Relaxed structures from a DFT study of the asymmetric 43.2° grain boundary (5 -8 4)/(-10 -2 1) (Σ35) in fluorite NiSi2

They can include metastable forms and reference structures, such as a clean host or a free molecule. Learned potentials proposed many of the starting structures, and made any amorphous part.

A form of the boundary (120 Ni and 240 Si atoms), relaxed in r2SCAN:
360
Lattice="12.0437 0 -0.0088 6.0218 12.3411 0.0017 -5.1477 -3.5301 32.2191" pbc="T T T"
Ni 9.033 6.171 0
Si 13.234 7.645 0.087
Si 7.232 7.647 0.197
Ni 11.444 9.133 0.258
Si 9.614 10.574 0.44
Si 15.655 10.585 0.411
Ni 13.857 12.06 0.477
Si 12.038 1.174 0.639
Si 6.021 1.169 0.675
Ni 10.239 2.653 0.745
Si 8.422 4.114 0.901
Si 2.414 4.136 0.955
Ni 12.626 5.598 1.003
Si 4.84 7.068 1.234
Si 10.829 7.085 1.177
Ni 15.044 8.505 1.244
Si 13.254 10.004 1.414
Si 7.203 9.997 1.482
Ni 17.455 11.477 1.597
Si 3.585 0.572 1.744
Si 9.637 0.595 1.679
Ni 1.805 2.061 1.796
Si 12.046 3.533 1.906
Si 5.995 3.511 1.965
Ni 4.229 5.013 2.143
Si 8.416 6.481 2.235
Si 14.449 6.472 2.212
Ni 6.639 7.971 2.467
Si 4.794 9.399 2.474
Si 10.806 9.443 2.485
Si 7.215 0.018 2.724
Ni 8.972 10.865 2.676
Si 1.188 0.024 2.778
Ni 5.401 1.456 2.888
Si 3.619 2.925 3.008
Si 9.598 2.963 2.968
Ni 7.773 4.414 3.09
Si 12.016 5.921 3.249
Si 6.013 5.934 3.376
Ni 10.217 7.414 3.393
Si 14.392 8.807 3.474
Ni 12.623 10.311 3.606
Si 8.386 8.863 3.731
Ni 9.012 0.925 3.845
Si 10.788 11.752 3.839
Si 16.876 11.731 3.902
Si 1.176 2.399 4.019
Si 7.182 2.375 4.091
Ni 11.412 3.859 4.07
Si 9.616 5.301 4.212
Si 3.63 5.334 4.364
Ni 13.832 6.772 4.416
Si 12.051 8.262 4.578
Ni 16.11 9.646 4.587
Si 6.023 8.402 4.78
Si 14.439 11.219 4.799
Ni 0.615 0.445 4.95
Si 10.818 1.806 5.017
Si 8.249 11.144 4.967
Si 4.781 1.701 5.184
Ni 2.976 3.231 5.16
Si 13.216 4.714 5.277
Si 7.203 4.696 5.363
Ni 5.409 6.278 5.601
Si 3.538 7.715 5.715
Si 9.603 7.681 5.653
Ni 5.852 10.65 5.917
Si 12.063 10.624 5.86
Ni 4.117 -0.402 6.005
Si 8.447 1.291 6.085
Ni 7.882 9.14 6.113
Si 2.426 1.161 6.18
Ni 6.526 2.661 6.275
Ni 9.05 5.574 6.339
Si 10.832 4.045 6.351
Si 4.775 4.165 6.397
Si 13.309 7.059 6.735
Ni 11.479 8.47 6.743
Si 7.289 7.002 6.839
Si 15.863 10.095 6.884
Ni 13.955 11.507 6.945
Si 9.787 9.932 7.137
Si -0.1 0.236 7.231
Ni 10.396 1.902 7.238
Si 2.505 3.62 7.379
Ni 12.733 4.936 7.47
Si 10.869 6.351 7.467
Si 4.821 6.729 7.811
Si 6.655 0.969 7.901
Ni 15.003 8.075 7.948
Si 13.161 9.571 7.889
Si 6.68 10.263 7.892
Si 4.734 -0.363 8.259
Si 8.313 4.771 8.279
Si 12.192 2.848 8.428
Si 9.017 0.502 8.472
Si 1.971 1.163 8.529
Si 6.36 3.346 8.547
Ni 7.531 8.376 8.742
Si 9.533 2.931 9.059
Si 3.88 2.959 9.122
Ni 11.172 9.653 9.073
Ni 14.94 10.577 9.096
Si 13.983 6.378 9.44
Ni 0.509 -0.423 9.47
Si 11.457 5.398 9.514
Si 4.932 5.15 9.554
Ni 3.826 0.876 9.939
Si 8.253 6.457 9.874
Ni 7.625 1.859 9.999
Si 5.866 7.548 10.014
Si 11.884 7.707 10.115
Si 3.459 8.634 10.184
Si 9.398 8.722 10.152
Si 7.068 9.919 10.41
Si 13.08 9.966 10.438
Ni 11.294 3.301 10.473
Ni 3.003 4.546 10.644
Si 4.649 11.1 10.552
Si 10.593 11.16 10.708
Si 8.26 -0.175 10.88
Si 2.14 -0.093 11.036
Si -0.178 1.134 11.133
Ni 6.48 5.624 11.133
Si 5.785 1.142 11.209
Ni 10.12 6.732 11.26
Si 9.436 2.34 11.49
Ni 13.707 7.981 11.52
Si 3.385 2.411 11.555
Si 7.055 3.448 11.698
Si 1.119 3.578 11.727
Ni 5.27 9.08 11.666
Ni 8.841 10.192 11.94
Si 10.674 4.678 12.145
Ni 6.411 -0.936 12.159
Si 4.665 4.745 12.171
Si 2.274 5.904 12.323
Ni 10.022 0.231 12.356
Si 8.322 5.835 12.392
Si 11.918 7.064 12.645
Ni 1.606 1.453 12.716
Si 5.845 7.075 12.708
Si 3.462 8.232 12.871
Si 9.476 8.206 12.883
Ni 5.219 2.634 12.988
Si 7.052 9.355 13.116
Si 13.064 9.417 13.154
Ni 8.847 3.751 13.273
Si 10.654 10.529 13.34
Si 4.635 10.565 13.311
Ni 12.516 5.006 13.547
Si 2.218 -0.611 13.58
Si 8.234 -0.616 13.571
Si -0.214 0.563 13.791
Si 5.83 0.568 13.812
Ni 4.033 6.209 13.882
Si 9.451 1.691 14.093
Si 3.413 1.753 14.141
Ni 7.687 7.341 14.1
Ni 11.271 8.518 14.347
Si 1.029 2.929 14.374
Si 7.03 2.924 14.388
Ni 14.892 9.711 14.563
Si 4.637 4.116 14.68
Si 10.678 4.098 14.663
Ni 0.416 -1.476 14.774
Si 8.262 5.257 14.943
Ni 4.033 -0.324 15.014
Si 2.233 5.326 14.984
Si 11.893 6.469 15.239
Ni 7.624 0.843 15.278
Si 5.86 6.485 15.262
Ni 11.261 2.017 15.52
Si 3.438 7.678 15.525
Si 9.473 7.653 15.514
Ni 2.821 3.25 15.846
Si 7.066 8.842 15.754
Si 13.086 8.837 15.751
Si 4.648 10 15.976
Si 10.665 10.003 16.006
Ni 6.447 4.413 16.109
Si 2.229 -1.176 16.211
Si 8.246 -1.173 16.241
Ni 10.073 5.577 16.371
Si -0.192 -0.01 16.466
Si 5.828 -0.015 16.463
Si 9.456 1.149 16.692
Si 3.421 1.174 16.703
Ni 1.634 6.81 16.697
Ni 5.27 7.983 16.939
Si 7.034 2.342 16.955
Si 1.001 2.358 16.978
Si 10.661 3.501 17.234
Ni 8.861 9.151 17.203
Si 4.632 3.57 17.274
Ni 12.478 10.303 17.443
Si 8.257 4.711 17.537
Si 2.216 4.729 17.554
Ni -1.998 -0.884 17.654
Si 5.864 5.903 17.829
Si 11.865 5.898 17.843
Ni 1.623 0.309 17.87
Ni 5.207 1.486 18.117
Si 3.443 7.136 18.124
Si 9.481 7.073 18.076
Ni 8.861 2.617 18.335
Si 7.064 8.259 18.405
Si 13.108 8.264 18.426
Si 4.66 9.443 18.646
Si 10.676 9.438 18.638
Ni 0.378 3.821 18.67
Si 2.241 -1.702 18.877
Si 8.259 -1.738 18.906
Ni 4.047 5.076 18.944
Si -0.169 -0.59 19.063
Si 5.842 -0.528 19.101
Ni 7.676 6.192 19.229
Si 3.419 0.621 19.334
Si 9.432 0.595 19.346
Si 7.049 1.752 19.509
Ni 11.288 7.374 19.502
Si 0.977 1.763 19.572
Si 4.572 2.992 19.825
Si 10.62 2.923 19.894
Ni 2.872 8.596 19.861
Si 8.229 4.082 20.046
Si 2.22 4.149 20.072
Ni 6.483 9.763 20.058
Ni 4.053 -1.365 20.277
Si 11.775 5.249 20.49
Si 5.839 5.379 20.519
Ni 7.624 -0.253 20.551
Ni -0.813 0.846 20.697
Si 9.509 6.416 20.662
Si 3.458 6.487 20.727
Ni 2.774 2.095 20.957
Si 7.109 7.685 21.008
Ni 6.415 3.203 21.085
Si 13.072 7.693 21.084
Si 10.754 8.92 21.181
Si 4.634 9.002 21.337
Si 2.301 -2.333 21.509
Ni 9.892 4.281 21.574
Si 8.245 -2.273 21.666
Ni 1.6 5.526 21.744
Si -0.185 -1.139 21.78
Si 5.826 -1.092 21.807
Si 9.435 0.193 22.033
Si 3.497 0.105 22.065
Si 1.01 1.12 22.102
Si 7.028 1.279 22.203
Ni 5.269 6.968 22.218
Si 4.641 2.369 22.343
Ni 9.068 7.951 22.278
Si 1.438 3.429 22.703
Si 7.962 3.677 22.663
Ni 12.385 9.25 22.747
Si -1.089 2.449 22.777
Ni -2.046 -1.75 23.121
Ni 1.722 -0.826 23.144
Si 9.015 5.868 23.095
Si 3.362 5.896 23.158
Ni 5.364 0.451 23.475
Si 6.534 5.481 23.67
Si 10.923 7.664 23.688
Si 3.878 8.325 23.745
Si 0.702 5.979 23.789
Si 4.581 4.056 23.939
Si 8.16 9.19 23.958
Si 6.214 -1.436 24.325
Si -0.267 -0.744 24.329
Ni -2.109 0.752 24.269
Si 6.239 7.858 24.316
Si 8.073 2.098 24.406
Si 2.025 2.476 24.75
Ni 0.161 3.891 24.747
Si 10.389 5.207 24.838
Ni 2.498 6.925 24.979
Si 12.994 8.591 24.986
Si 3.107 -1.105 25.08
Ni -1.061 -2.68 25.272
Si -2.969 -1.268 25.334
Si 5.605 1.825 25.378
Ni 1.415 0.357 25.475
Si -0.415 1.768 25.482
Si 8.119 4.662 25.82
Ni 3.845 3.253 25.878
Si 2.062 4.782 25.866
Ni 6.368 6.166 25.943
Si 10.468 7.666 26.037
Ni 5.012 -0.313 26.104
Si 4.447 7.536 26.132
Ni 8.777 9.229 26.212
Ni 7.043 -1.823 26.3
Si 0.831 -1.797 26.357
Si 9.356 1.112 26.502
Si 3.291 1.146 26.564
Ni 7.485 2.549 26.616
Si -0.322 4.113 26.94
Si 5.691 4.131 26.855
Si 8.113 7.126 27.033
Ni 9.918 5.596 27.057
Si 2.077 7.021 27.201
Si 4.645 -2.317 27.25
Ni 12.279 8.382 27.267
Si -1.545 -2.392 27.418
Si 6.871 0.425 27.437
Ni -3.216 -0.819 27.63
Si 0.843 0.565 27.64
Ni -0.938 2.055 27.801
Si 9.265 3.493 27.853
Si 3.278 3.526 28.005
Ni 1.482 4.968 28.147
Si 5.712 6.452 28.126
Si 11.719 6.428 28.198
Si -3.982 -2.904 28.315
Si 2.107 -2.926 28.378
Ni 3.882 7.902 28.372
Si 4.508 -0.036 28.486
Ni 0.272 -1.484 28.612
Si -1.498 0.02 28.743
Ni 2.677 1.413 28.824
Si 6.881 2.893 28.841
Si 0.878 2.906 28.969
Ni 5.121 4.413 29.127
Si 3.296 5.863 29.249
Si 9.275 5.902 29.209
Ni 7.493 7.371 29.33
Si 11.707 8.803 29.439
Ni 3.922 -2.038 29.542
Si 5.679 8.809 29.493
Si 2.088 -0.616 29.733
Si 8.1 -0.572 29.743
Ni 6.255 0.856 29.75
Si 4.478 2.346 29.982
Si -1.555 2.355 30.005
Ni 8.665 3.814 30.074
Si 0.848 5.294 30.311
Si 6.899 5.316 30.252
Ni 11.089 6.766 30.421
Si 3.257 8.232 30.538
Si 9.309 8.255 30.473
Ni 7.483 -2.65 30.611
Si 5.691 -1.171 30.735
Si -0.36 -1.177 30.803
Ni -2.149 0.322 30.973
Si 2.065 1.742 31.04
Si 8.054 1.759 30.983
Ni 0.268 3.229 31.214
Si 4.472 4.713 31.316
Si 10.48 4.691 31.262
Ni 2.656 6.173 31.473
Si 6.873 7.658 31.543
Si 0.856 7.653 31.578
Ni -0.963 -3.233 31.74
Si -2.761 -1.758 31.806
Si 3.28 -1.747 31.777
Ni 1.451 -0.306 31.96
Si 5.663 1.179 32.02
Si -0.34 1.182 32.13

A form of the boundary (120 Ni and 240 Si atoms), relaxed in r2SCAN:
360
Lattice="12.0437 0 -0.0009 6.0218 12.3411 0.0082 -5.1708 -3.5353 32.2162" pbc="T T T"
Si 13.234 7.645 0.087
Si 7.232 7.648 0.197
Ni 11.444 9.133 0.258
Si 9.615 10.574 0.44
Si 15.655 10.585 0.411
Ni 13.857 12.06 0.477
Si 12.038 1.174 0.639
Si 6.021 1.169 0.674
Ni 10.238 2.653 0.745
Si 8.422 4.114 0.902
Si 2.414 4.136 0.955
Ni 12.626 5.598 1.003
Si 4.84 7.068 1.234
Si 10.829 7.085 1.177
Ni 15.044 8.505 1.244
Si 13.254 10.004 1.414
Si 7.203 9.998 1.482
Ni 17.455 11.477 1.597
Si 3.585 0.573 1.744
Si 9.637 0.595 1.679
Ni 1.805 2.061 1.796
Si 12.046 3.533 1.906
Si 5.995 3.511 1.965
Ni 4.229 5.013 2.143
Si 8.416 6.481 2.236
Si 14.449 6.472 2.211
Ni 6.64 7.972 2.468
Si 4.794 9.399 2.474
Si 10.807 9.443 2.485
Si 7.215 0.019 2.725
Ni 8.972 10.866 2.676
Si 1.188 0.024 2.779
Ni 5.402 1.457 2.887
Si 3.619 2.925 3.007
Si 9.598 2.964 2.968
Ni 7.773 4.414 3.09
Si 12.016 5.921 3.248
Si 6.013 5.934 3.376
Ni 10.217 7.414 3.393
Si 14.392 8.807 3.474
Ni 12.623 10.311 3.606
Si 8.387 8.864 3.731
Ni 9.012 0.925 3.845
Si 10.788 11.753 3.839
Si 16.876 11.731 3.902
Si 1.176 2.399 4.019
Si 7.182 2.375 4.091
Ni 11.412 3.859 4.07
Si 9.616 5.301 4.212
Si 3.63 5.334 4.363
Ni 13.832 6.772 4.415
Si 12.051 8.262 4.578
Ni 16.11 9.647 4.587
Si 6.024 8.403 4.781
Si 14.44 11.219 4.8
Ni 0.615 0.445 4.95
Si 10.818 1.806 5.017
Si 8.249 11.145 4.968
Si 4.781 1.702 5.184
Ni 2.976 3.231 5.16
Si 13.216 4.714 5.276
Si 7.204 4.697 5.363
Ni 5.409 6.279 5.601
Si 3.538 7.715 5.715
Si 9.604 7.681 5.654
Ni 5.851 10.65 5.917
Si 12.063 10.625 5.86
Ni 4.117 -0.401 6.005
Si 8.447 1.292 6.085
Ni 7.883 9.141 6.114
Si 2.426 1.162 6.18
Ni 6.527 2.661 6.274
Ni 9.05 5.574 6.339
Si 10.833 4.045 6.351
Si 4.775 4.165 6.397
Si 13.31 7.059 6.735
Ni 11.48 8.471 6.743
Si 7.29 7.002 6.837
Si 15.863 10.096 6.883
Ni 13.955 11.508 6.945
Si 9.788 9.933 7.137
Si -0.1 0.236 7.231
Ni 10.397 1.903 7.238
Si 2.508 3.622 7.378
Ni 12.734 4.936 7.469
Si 10.87 6.351 7.468
Si 4.822 6.733 7.811
Si 6.655 0.97 7.902
Ni 15.003 8.077 7.948
Si 13.161 9.572 7.889
Si 6.679 10.263 7.892
Si 4.733 -0.362 8.259
Si 8.313 4.771 8.279
Si 12.192 2.849 8.428
Si 9.017 0.502 8.472
Si 1.971 1.163 8.53
Si 6.36 3.346 8.547
Ni 7.527 8.375 8.742
Si 9.533 2.931 9.059
Si 3.881 2.96 9.123
Ni 11.171 9.654 9.073
Ni 14.94 10.578 9.097
Si 13.984 6.381 9.443
Ni 0.509 -0.423 9.471
Si 11.46 5.399 9.514
Si 4.932 5.153 9.554
Ni 3.826 0.877 9.94
Si 8.252 6.458 9.874
Ni 7.625 1.859 10
Si 5.864 7.55 10.018
Si 11.884 7.708 10.116
Si 3.46 8.634 10.184
Si 9.396 8.722 10.151
Si 7.067 9.919 10.41
Si 13.079 9.967 10.438
Ni 11.294 3.302 10.474
Ni 3.003 4.548 10.643
Si 4.648 11.101 10.553
Si 10.593 11.161 10.709
Si 8.26 -0.174 10.881
Si 2.14 -0.092 11.036
Si -0.178 1.135 11.133
Ni 6.479 5.626 11.134
Si 5.785 1.143 11.21
Ni 10.12 6.733 11.26
Si 9.436 2.341 11.49
Ni 13.706 7.982 11.521
Si 3.385 2.412 11.556
Si 7.054 3.449 11.699
Si 1.12 3.579 11.728
Ni 5.27 9.082 11.669
Ni 8.841 10.192 11.94
Si 10.673 4.679 12.145
Ni 6.411 -0.936 12.16
Si 4.665 4.746 12.171
Si 2.274 5.905 12.323
Ni 10.022 0.233 12.356
Si 8.322 5.836 12.393
Si 11.917 7.065 12.646
Ni 1.606 1.454 12.716
Si 5.844 7.076 12.709
Si 3.462 8.233 12.873
Si 9.475 8.206 12.883
Ni 5.218 2.635 12.989
Si 7.052 9.356 13.117
Si 13.063 9.418 13.155
Ni 8.847 3.752 13.273
Si 10.653 10.53 13.34
Si 4.634 10.567 13.313
Ni 12.515 5.007 13.547
Si 2.218 -0.61 13.58
Si 8.234 -0.615 13.572
Si -0.214 0.564 13.791
Si 5.829 0.569 13.813
Ni 4.033 6.21 13.882
Si 9.45 1.692 14.094
Si 3.413 1.754 14.142
Ni 7.687 7.342 14.101
Ni 11.27 8.519 14.347
Si 1.028 2.93 14.374
Si 7.03 2.925 14.388
Ni 14.891 9.712 14.564
Si 4.636 4.117 14.681
Si 10.677 4.099 14.663
Ni 0.416 -1.474 14.775
Si 8.261 5.258 14.944
Ni 4.032 -0.324 15.015
Si 2.233 5.326 14.984
Si 11.892 6.469 15.239
Ni 7.624 0.844 15.279
Si 5.859 6.486 15.262
Ni 11.26 2.017 15.521
Si 3.437 7.678 15.526
Si 9.473 7.653 15.515
Ni 2.821 3.251 15.846
Si 7.065 8.843 15.755
Si 13.085 8.838 15.751
Si 4.647 10 15.976
Si 10.664 10.004 16.006
Ni 6.446 4.414 16.109
Si 2.228 -1.175 16.212
Si 8.245 -1.172 16.242
Ni 10.072 5.578 16.372
Si -0.193 -0.009 16.467
Si 5.828 -0.015 16.463
Si 9.455 1.15 16.693
Si 3.42 1.175 16.703
Ni 1.632 6.811 16.697
Ni 5.269 7.984 16.94
Si 7.033 2.342 16.956
Si 1 2.359 16.979
Si 10.66 3.502 17.234
Ni 8.86 9.152 17.203
Si 4.631 3.57 17.275
Ni 12.477 10.303 17.443
Si 8.256 4.712 17.538
Si 2.215 4.729 17.555
Ni -1.999 -0.883 17.654
Si 5.862 5.903 17.83
Si 11.864 5.899 17.844
Ni 1.622 0.31 17.871
Ni 5.206 1.487 18.117
Si 3.442 7.136 18.125
Si 9.479 7.074 18.076
Ni 8.86 2.618 18.336
Si 7.063 8.26 18.406
Si 13.106 8.264 18.427
Si 4.659 9.444 18.647
Si 10.675 9.438 18.638
Ni 0.377 3.822 18.671
Si 2.239 -1.701 18.878
Si 8.258 -1.739 18.906
Ni 4.046 5.076 18.945
Si -0.171 -0.589 19.063
Si 5.841 -0.528 19.101
Ni 7.674 6.193 19.229
Si 3.417 0.622 19.335
Si 9.431 0.595 19.346
Si 7.048 1.752 19.509
Ni 11.286 7.375 19.502
Si 0.975 1.764 19.573
Si 4.57 2.992 19.826
Si 10.619 2.924 19.895
Ni 2.871 8.596 19.862
Si 8.227 4.082 20.047
Si 2.219 4.15 20.074
Ni 6.482 9.764 20.058
Ni 4.052 -1.364 20.278
Ni 7.622 -0.254 20.549
Si 11.773 5.249 20.49
Si 5.838 5.379 20.519
Ni -0.814 0.847 20.697
Si 9.507 6.416 20.663
Si 3.456 6.487 20.728
Ni 2.772 2.095 20.959
Si 7.107 7.686 21.008
Ni 6.413 3.203 21.085
Si 13.07 7.693 21.085
Si 10.752 8.92 21.182
Si 4.633 9.002 21.337
Si 2.299 -2.333 21.509
Ni 9.889 4.28 21.575
Si 8.244 -2.273 21.666
Ni 1.598 5.526 21.745
Si -0.186 -1.139 21.78
Si 5.826 -1.091 21.808
Si 9.433 0.194 22.034
Si 3.496 0.106 22.067
Si 1.009 1.12 22.103
Si 7.029 1.278 22.2
Ni 5.268 6.969 22.218
Si 4.64 2.37 22.344
Ni 9.067 7.951 22.278
Si 1.432 3.429 22.705
Si 7.96 3.675 22.664
Ni 12.383 9.251 22.747
Si -1.091 2.447 22.775
Ni -2.047 -1.749 23.121
Ni 1.721 -0.826 23.145
Si 9.012 5.868 23.096
Si 3.359 5.897 23.159
Ni 5.366 0.454 23.476
Si 6.533 5.482 23.671
Si 10.921 7.665 23.689
Si 3.876 8.326 23.746
Si 0.7 5.979 23.79
Si 4.579 4.057 23.939
Si 8.159 9.19 23.959
Si 6.213 -1.435 24.326
Si -0.268 -0.744 24.329
Ni -2.111 0.752 24.27
Si 6.237 7.858 24.316
Si 8.07 2.095 24.407
Ni 0.159 3.892 24.749
Si 2.022 2.477 24.751
Si 10.384 5.206 24.84
Ni 2.496 6.926 24.981
Si 12.993 8.592 24.987
Si 3.105 -1.105 25.081
Ni -1.062 -2.68 25.273
Si -2.97 -1.268 25.335
Si 5.602 1.826 25.381
Ni 1.413 0.358 25.476
Si -0.418 1.769 25.484
Si 8.117 4.663 25.821
Ni 3.842 3.254 25.879
Si 2.06 4.783 25.867
Ni 6.366 6.167 25.944
Si 10.466 7.666 26.038
Ni 5.01 -0.312 26.104
Si 4.445 7.537 26.133
Ni 8.775 9.229 26.214
Ni 7.041 -1.821 26.301
Si 0.829 -1.797 26.358
Si 9.355 1.113 26.503
Si 3.289 1.147 26.564
Ni 7.483 2.549 26.617
Si -0.324 4.114 26.942
Si 5.689 4.132 26.855
Si 8.111 7.126 27.035
Ni 9.916 5.597 27.059
Si 2.075 7.022 27.202
Si 4.643 -2.317 27.251
Ni 12.278 8.384 27.268
Si -1.547 -2.391 27.419
Si 6.869 0.426 27.438
Ni -3.218 -0.818 27.631
Si 0.841 0.566 27.641
Ni -0.94 2.056 27.803
Si 9.263 3.494 27.855
Si 3.276 3.527 28.006
Ni 1.48 4.969 28.148
Si 5.71 6.453 28.127
Si 11.717 6.429 28.199
Si -3.984 -2.903 28.316
Si 2.104 -2.925 28.379
Ni 3.88 7.904 28.373
Si 4.506 -0.035 28.487
Ni 0.27 -1.483 28.613
Si -1.5 0.021 28.744
Ni 2.675 1.414 28.825
Si 6.879 2.894 28.842
Si 0.877 2.908 28.97
Ni 5.119 4.414 29.128
Si 9.273 5.904 29.211
Si 3.295 5.865 29.25
Ni 7.491 7.372 29.331
Si 11.705 8.804 29.44
Ni 3.92 -2.037 29.543
Si 5.677 8.81 29.494
Si 2.086 -0.614 29.733
Si 8.099 -0.571 29.744
Ni 6.253 0.857 29.751
Si 4.476 2.347 29.983
Si -1.557 2.356 30.007
Ni 8.664 3.815 30.075
Si 0.846 5.296 30.312
Si 6.897 5.317 30.253
Ni 11.087 6.767 30.423
Si 3.255 8.233 30.539
Si 9.307 8.256 30.474
Ni -4.562 -2.649 30.621
Si 5.689 -1.169 30.736
Si -0.361 -1.175 30.804
Ni -2.152 0.324 30.974
Si 2.064 1.744 31.041
Si 8.052 1.76 30.984
Ni 0.266 3.23 31.215
Si 4.47 4.715 31.317
Si 10.478 4.692 31.263
Ni 2.654 6.175 31.474
Si 6.871 7.659 31.544
Si 0.854 7.654 31.579
Ni -0.965 -3.232 31.741
Si -2.763 -1.757 31.807
Si 3.278 -1.746 31.778
Ni 1.449 -0.304 31.96
Si 5.661 1.181 32.021
Si -0.342 1.184 32.131
Ni 3.862 2.635 32.216
